Relaxed point defects in TiTaN (P3m1)

Each is one defect in a periodic cell, named by the atoms that it adds and removes. Nearby atoms may have rearranged, and its site needn't be the most stable one. Unless it was free, the lattice is the bulk crystal's, which may come from another functional.

One N vacancy (N15Ta16Ti16), relaxed in r2SCAN:
47
Lattice="7.5643 2.6203 -4.8366 -1.5129 7.861 -4.8366 -1.5129 7.861 4.8366" pbc="T T T"
Ta 4.549 9.613 -7.286
N 4.539 6.114 -6.004
N 3.017 8.729 -6.004
N 6.048 8.729 -6.005
N 4.532 11.353 -6.004
Ti 7.56 2.622 -4.836
Ti 6.055 5.239 -4.825
Ti 3.03 5.254 -4.84
Ti 1.509 7.863 -4.838
Ti 4.529 7.851 -4.84
Ti 5.984 10.442 -4.798
Ti 3.014 10.476 -4.832
Ti 1.526 13.098 -4.837
Ti 4.56 13.089 -4.846
Ti 3.036 15.712 -4.837
Ta 1.513 4.373 -2.463
Ta 4.541 4.366 -2.461
Ta -0.004 6.99 -2.454
Ta 6.054 6.986 -2.461
Ta 1.509 9.61 -2.454
Ta 4.534 9.605 -2.463
Ta 3.027 12.227 -2.457
Ta 1.512 14.849 -2.472
Ta 4.54 14.847 -2.457
Ta 3.016 6.993 -2.448
Ta -1.495 9.598 -2.445
Ta 0.001 12.216 -2.45
N 1.509 0.875 -1.163
N 0.002 3.493 -1.16
N 3.023 3.493 -1.168
N 1.514 6.109 -1.162
N 4.547 6.109 -1.168
N 3.031 8.735 -1.162
N 6.05 8.737 -1.168
N -1.515 11.361 -1.168
N 1.516 11.36 -1.168
N 4.54 11.353 -1.16
N 0 13.985 -1.167
Ti 1.509 2.623 0.001
Ti -0.002 5.265 -0.007
Ti 1.563 7.832 0.031
Ti 3.004 10.471 -0.007
Ti 0.001 10.559 0.039
Ti -1.514 13.115 0.005
Ta -0.002 6.993 2.38
Ta -1.509 9.606 2.384
Ta 1.507 9.607 2.38
